Relaxed structures from a DFT study of HF adsorbed on bare Si(111), with adatoms and rest atoms (2×2)

They can include metastable forms and reference structures, such as a clean host or a free molecule. Learned potentials proposed many of the starting structures, and made any amorphous part.

A slab (FH13Si75), relaxed in r2SCAN+rVV10 with the first 36 atoms held:
89
Lattice="13.3149 0 0 -6.6574 11.531 0 0 0 27" pbc="T T F"
H 2.221 0.004 5
H 8.894 0.004 5.002
H 5.543 1.939 5.002
H 12.199 1.91 5.002
H 2.236 3.848 5.002
H 8.879 3.847 5
H -1.115 5.782 5.002
H 5.541 5.754 5.002
H -4.421 7.691 5.002
H 2.221 7.691 5
H -1.116 9.598 5.002
H 5.543 9.626 5.002
Si 2.219 0 6.497
Si 8.877 0 6.497
Si -1.11 1.922 6.497
Si 5.548 1.922 6.497
Si 2.219 3.844 6.497
Si 8.877 3.844 6.497
Si -1.11 5.766 6.497
Si 5.548 5.766 6.497
Si -4.438 7.687 6.497
Si 2.219 7.687 6.497
Si -1.11 9.609 6.497
Si 5.548 9.609 6.497
Si 0 0 7.282
Si 6.657 0 7.282
Si 3.329 1.922 7.282
Si 9.986 1.922 7.282
Si 0 3.844 7.282
Si 6.657 3.844 7.282
Si -3.329 5.766 7.282
Si 3.329 5.766 7.282
Si 0 7.687 7.282
Si 6.657 7.687 7.282
Si -3.329 9.609 7.282
Si 3.329 9.609 7.282
Si 0.066 0.002 9.624
Si 3.295 1.863 9.625
Si 9.952 1.984 9.625
Si 6.729 3.845 9.627
Si 9.952 5.705 9.626
Si 3.295 5.829 9.627
Si 0.072 7.69 9.627
Si 3.294 9.549 9.625
Si -3.362 9.67 9.626
Si 6.66 0.002 9.668
Si -0.001 3.849 9.665
Si 6.657 7.686 9.665
Si 11.092 0.001 10.071
Si 4.439 3.846 10.067
Si -2.218 7.687 10.067
Si 4.455 0.002 10.514
Si 1.1 1.939 10.506
Si 7.762 1.91 10.52
Si -2.203 3.845 10.519
Si 1.103 5.754 10.518
Si 7.76 5.78 10.518
Si 4.455 7.69 10.519
Si 1.104 9.624 10.52
Si 7.758 9.596 10.506
Si 11.101 0.006 12.335
Si 4.449 3.852 12.335
Si -2.208 7.692 12.335
Si 4.33 0.005 12.92
Si 1.174 1.821 12.904
Si 7.85 2.046 12.925
Si 10.959 3.846 12.922
Si 7.845 5.643 12.921
Si 1.186 5.894 12.922
Si 4.301 7.694 12.922
Si 1.194 9.492 12.924
Si -5.485 9.716 12.905
Si 2.335 3.851 13.449
Si 5.501 5.68 13.449
Si -1.158 5.86 13.449
Si -4.322 7.687 13.449
Si 8.998 0.003 13.46
Si 12.153 1.83 13.457
Si 5.507 2.027 13.455
Si -1.149 9.513 13.455
Si 5.494 9.71 13.457
Si 2.226 0.003 13.954
Si 8.883 3.847 14.033
Si 2.226 7.69 14.033
Si 11.128 0.003 14.745
Si 4.442 3.851 14.734
Si -2.215 7.687 14.734
H -5.562 11.528 15.915
F -6.292 11.525 16.53

A slab (FH13Si75), relaxed in r2SCAN+rVV10 with the first 36 atoms held:
89
Lattice="13.3149 0 0 -6.6574 11.531 0 0 0 27" pbc="T T F"
H 2.221 0.004 5
H 8.894 0.004 5.002
H 5.543 1.939 5.002
H 12.199 1.91 5.002
H 2.236 3.848 5.002
H 8.879 3.847 5
H -1.115 5.782 5.002
H 5.541 5.754 5.002
H -4.421 7.691 5.002
H 2.221 7.691 5
H -1.116 9.598 5.002
H 5.543 9.626 5.002
Si 2.219 0 6.497
Si 8.877 0 6.497
Si -1.11 1.922 6.497
Si 5.548 1.922 6.497
Si 2.219 3.844 6.497
Si 8.877 3.844 6.497
Si -1.11 5.766 6.497
Si 5.548 5.766 6.497
Si -4.438 7.687 6.497
Si 2.219 7.687 6.497
Si -1.11 9.609 6.497
Si 5.548 9.609 6.497
Si 0 0 7.282
Si 6.657 0 7.282
Si 3.329 1.922 7.282
Si 9.986 1.922 7.282
Si 0 3.844 7.282
Si 6.657 3.844 7.282
Si -3.329 5.766 7.282
Si 3.329 5.766 7.282
Si 0 7.687 7.282
Si 6.657 7.687 7.282
Si -3.329 9.609 7.282
Si 3.329 9.609 7.282
Si 0.071 0.001 9.626
Si 3.294 1.861 9.627
Si 9.952 1.984 9.627
Si 6.73 3.845 9.627
Si 9.952 5.705 9.626
Si 3.296 5.826 9.626
Si 0.069 7.689 9.624
Si 3.295 9.551 9.624
Si -3.363 9.671 9.627
Si 6.656 0.006 9.663
Si 0 3.844 9.666
Si 6.66 7.689 9.667
Si 11.097 0.001 10.068
Si 4.44 3.843 10.067
Si -2.219 7.688 10.068
Si 4.455 0.001 10.519
Si 1.102 1.936 10.519
Si 7.761 1.91 10.519
Si -2.203 3.845 10.519
Si 1.102 5.753 10.512
Si 7.76 5.781 10.519
Si 4.455 7.689 10.512
Si 1.1 9.628 10.503
Si 7.761 9.598 10.519
Si 11.099 0.011 12.335
Si 4.444 3.848 12.335
Si -2.218 7.697 12.335
Si 4.299 0.003 12.924
Si 1.183 1.797 12.923
Si 7.841 2.046 12.925
Si 10.954 3.846 12.923
Si 7.846 5.644 12.923
Si 1.168 5.87 12.915
Si 4.323 7.693 12.914
Si 1.175 9.506 12.897
Si -5.472 9.735 12.924
Si 8.987 0.002 13.455
Si 12.153 1.832 13.452
Si 5.497 2.017 13.451
Si 2.332 3.839 13.452
Si 5.502 5.671 13.452
Si -1.171 5.864 13.454
Si -4.326 7.69 13.453
Si -1.159 9.52 13.455
Si 5.499 9.715 13.454
Si 2.223 0.001 14.034
Si 8.879 3.844 14.034
Si 2.222 7.688 13.958
Si 11.088 0.001 14.736
Si 4.443 3.843 14.734
Si -2.21 7.698 14.736
H 1.571 8.794 15.863
F 1.173 9.469 16.399

A slab (FH13Si75), relaxed in r2SCAN+rVV10 with the first 36 atoms held:
89
Lattice="13.3149 0 0 -6.6574 11.531 0 0 0 27" pbc="T T F"
H 2.221 0.004 5
H 8.894 0.004 5.002
H 5.543 1.939 5.002
H 12.199 1.91 5.002
H 2.236 3.848 5.002
H 8.879 3.847 5
H -1.115 5.782 5.002
H 5.541 5.754 5.002
H -4.421 7.691 5.002
H 2.221 7.691 5
H -1.116 9.598 5.002
H 5.543 9.626 5.002
Si 2.219 0 6.497
Si 8.877 0 6.497
Si -1.11 1.922 6.497
Si 5.548 1.922 6.497
Si 2.219 3.844 6.497
Si 8.877 3.844 6.497
Si -1.11 5.766 6.497
Si 5.548 5.766 6.497
Si -4.438 7.687 6.497
Si 2.219 7.687 6.497
Si -1.11 9.609 6.497
Si 5.548 9.609 6.497
Si 0 0 7.282
Si 6.657 0 7.282
Si 3.329 1.922 7.282
Si 9.986 1.922 7.282
Si 0 3.844 7.282
Si 6.657 3.844 7.282
Si -3.329 5.766 7.282
Si 3.329 5.766 7.282
Si 0 7.687 7.282
Si 6.657 7.687 7.282
Si -3.329 9.609 7.282
Si 3.329 9.609 7.282
Si 0.069 0.002 9.624
Si 3.295 1.864 9.624
Si 9.953 1.984 9.626
Si 6.729 3.845 9.626
Si 9.951 5.704 9.627
Si 3.295 5.827 9.627
Si 0.073 7.689 9.627
Si 3.295 9.549 9.626
Si -3.361 9.669 9.626
Si 6.661 0.002 9.667
Si -0.001 3.85 9.664
Si 6.657 7.687 9.667
Si 11.096 0 10.068
Si 4.44 3.845 10.069
Si -2.217 7.686 10.068
Si 4.456 0.001 10.511
Si 1.1 1.941 10.503
Si 7.761 1.91 10.519
Si -2.203 3.844 10.519
Si 1.104 5.753 10.52
Si 7.76 5.78 10.519
Si 4.454 7.688 10.519
Si 1.103 9.624 10.518
Si 7.76 9.597 10.512
Si 11.097 0.01 12.335
Si 4.44 3.854 12.335
Si -2.215 7.693 12.335
Si 4.323 0.006 12.914
Si 1.174 1.819 12.897
Si 7.842 2.048 12.924
Si 10.956 3.847 12.924
Si 7.84 5.641 12.923
Si 1.183 5.89 12.925
Si 4.296 7.69 12.923
Si 1.189 9.488 12.922
Si -5.489 9.714 12.915
Si 8.989 0.003 13.452
Si 12.155 1.833 13.456
Si 5.499 2.028 13.454
Si 2.329 3.846 13.456
Si 5.496 5.675 13.453
Si -1.161 5.861 13.451
Si -4.326 7.683 13.452
Si -1.155 9.515 13.452
Si 5.486 9.708 13.454
Si 2.222 0.001 13.958
Si 8.88 3.845 14.034
Si 2.221 7.689 14.034
Si 11.104 0.011 14.736
Si 4.431 3.845 14.736
Si -2.215 7.686 14.734
H 1.582 1.118 15.86
F 1.19 1.8 16.39

A slab (FH13Si75), relaxed in r2SCAN+rVV10 with the first 36 atoms held:
89
Lattice="13.3149 0 0 -6.6574 11.531 0 0 0 27" pbc="T T F"
H 2.221 0.004 5
H 8.894 0.004 5.002
H 5.543 1.939 5.002
H 12.199 1.91 5.002
H 2.236 3.848 5.002
H 8.879 3.847 5
H -1.115 5.782 5.002
H 5.541 5.754 5.002
H -4.421 7.691 5.002
H 2.221 7.691 5
H -1.116 9.598 5.002
H 5.543 9.626 5.002
Si 2.219 0 6.497
Si 8.877 0 6.497
Si -1.11 1.922 6.497
Si 5.548 1.922 6.497
Si 2.219 3.844 6.497
Si 8.877 3.844 6.497
Si -1.11 5.766 6.497
Si 5.548 5.766 6.497
Si -4.438 7.687 6.497
Si 2.219 7.687 6.497
Si -1.11 9.609 6.497
Si 5.548 9.609 6.497
Si 0 0 7.282
Si 6.657 0 7.282
Si 3.329 1.922 7.282
Si 9.986 1.922 7.282
Si 0 3.844 7.282
Si 6.657 3.844 7.282
Si -3.329 5.766 7.282
Si 3.329 5.766 7.282
Si 0 7.687 7.282
Si 6.657 7.687 7.282
Si -3.329 9.609 7.282
Si 3.329 9.609 7.282
Si 0.051 0.022 9.605
Si 6.691 0.004 9.646
Si 3.287 1.89 9.604
Si 9.947 1.987 9.621
Si 6.741 3.867 9.641
Si 9.972 5.742 9.648
Si 3.295 5.834 9.621
Si 0.03 7.689 9.648
Si 6.64 7.661 9.646
Si 3.269 9.549 9.641
Si -3.325 9.606 9.625
Si 0.005 3.838 9.678
Si 11.081 0.002 10.062
Si 4.446 3.858 10.062
Si -2.204 7.664 10.342
Si 4.463 0.017 10.352
Si 7.743 9.598 10.353
Si 1.114 1.916 10.544
Si 7.759 1.921 10.523
Si -2.21 3.838 10.498
Si 1.112 5.756 10.498
Si 4.446 7.695 10.524
Si 7.781 5.802 10.564
Si 1.074 9.617 10.564
Si 4.467 3.864 12.332
Si 4.414 11.521 12.333
Si 4.444 0.051 12.678
Si -2.206 7.671 12.653
Si 7.725 9.631 12.679
Si 7.863 2.073 12.935
Si 10.989 3.815 12.882
Si 1.192 5.846 12.882
Si 4.263 7.684 12.936
Si 1.171 1.821 12.993
Si 7.834 5.701 13.003
Si 1.137 9.522 13.002
Si 5.52 2.047 13.425
Si 5.458 9.698 13.425
Si 8.984 0.013 13.462
Si 12.136 1.8 13.473
Si 2.364 3.845 13.472
Si -1.09 5.736 13.535
Si 5.487 5.683 13.462
Si -4.388 7.81 13.568
Si -1.237 9.631 13.567
Si -4.337 11.36 13.619
Si 8.919 3.868 14.033
Si 2.18 7.665 14.033
Si 4.448 3.84 14.736
Si 4.441 11.523 14.737
H -1.156 5.849 15.025
Si -3.292 9.551 14.981
F -3.292 9.552 16.579
